Relaxed structures: Pm-3m TbZn(111) on Fm-3m Cu(111)

1 cell of TbZn(111) on 4 of Cu(111), with [1-10] along [10-1]; the film is strained by +0.7% and +0.7% in the plane and −0.3% along its normal. The learned potential PET-MAD placed the film on the substrate, for up to three pairs of terminations. DFT then relaxed up to 6 Å on each side of the interface, with the rest of the substrate held and the rest of the film rigid, and the same atoms of each slab alone.

The strained slab of Pm-3m TbZn(111) alone (6 Tb and 6 Zn atoms), relaxed in r2SCAN+rVV10:
12
Lattice="5.0479 0 0 -2.5239 4.3716 0 0 0 24" pbc="T T F"
Zn 2.513 1.433 6.608
Tb -0.016 2.893 7.348
Zn 2.51 4.348 8.179
Tb 2.515 1.431 9.395
Zn -0.009 2.888 10.362
Tb 2.519 4.342 11.385
Zn 2.514 1.432 12.394
Tb -0.011 2.887 13.405
Zn 2.516 4.347 14.436
Tb 2.515 1.429 15.463
Zn -0.013 2.886 16.522
Tb 2.509 4.344 17.384

The interface (24 Cu, 6 Tb and 6 Zn atoms), relaxed in r2SCAN+rVV10:
36
Lattice="5.0479 0 0 -2.5239 4.3716 0 0 0 35.84" pbc="T T F"
Cu 1.262 0.724 6.531
Cu 3.787 0.724 6.531
Cu 0.001 2.909 6.531
Cu 2.525 2.909 6.531
Cu 0 1.452 8.558
Cu 2.524 1.452 8.558
Cu -1.262 3.638 8.558
Cu 1.262 3.638 8.558
Cu 0.005 0.002 10.591
Cu 2.529 0.002 10.591
Cu -1.257 2.188 10.591
Cu 1.267 2.188 10.591
Cu 2.53 2.917 12.588
Cu 1.256 0.737 12.654
Cu 3.802 0.736 12.655
Cu 0.006 2.904 12.656
Cu 2.533 1.514 14.638
Cu -1.301 3.616 14.64
Cu 1.323 3.614 14.638
Cu 0.011 1.457 14.886
Cu 2.537 0.002 16.358
Cu 0.015 0.002 17.011
Cu -1.247 2.185 17.032
Cu 1.274 2.184 17.012
Tb 0.026 4.365 18.795
Zn 2.544 2.912 19.256
Tb 0.02 1.456 20.468
Zn 0.024 4.369 21.689
Tb 2.547 2.912 22.424
Zn 0.037 1.448 23.518
Tb 0.044 4.357 24.578
Zn 2.567 2.902 25.602
Tb 0.046 1.441 26.587
Zn 0.045 4.355 27.762
Tb 2.571 2.9 28.671
Zn 0.045 1.444 29.332

The strained slab of Pm-3m TbZn(111) alone (6 Tb and 6 Zn atoms), relaxed in r2SCAN+rVV10:
12
Lattice="5.0479 0 0 -2.5239 4.3716 0 0 0 24" pbc="T T F"
Tb 0.04 4.359 6.658
Zn 2.561 2.904 7.525
Tb 0.024 1.455 8.604
Zn 2.54 0.003 9.596
Tb 2.533 2.922 10.619
Zn 0.015 1.461 11.611
Tb 2.544 0.002 12.633
Zn 2.543 2.918 13.656
Tb 0.022 1.457 14.641
Zn 0.021 4.371 15.817
Tb 2.547 2.916 16.726
Zn 0.02 1.459 17.386
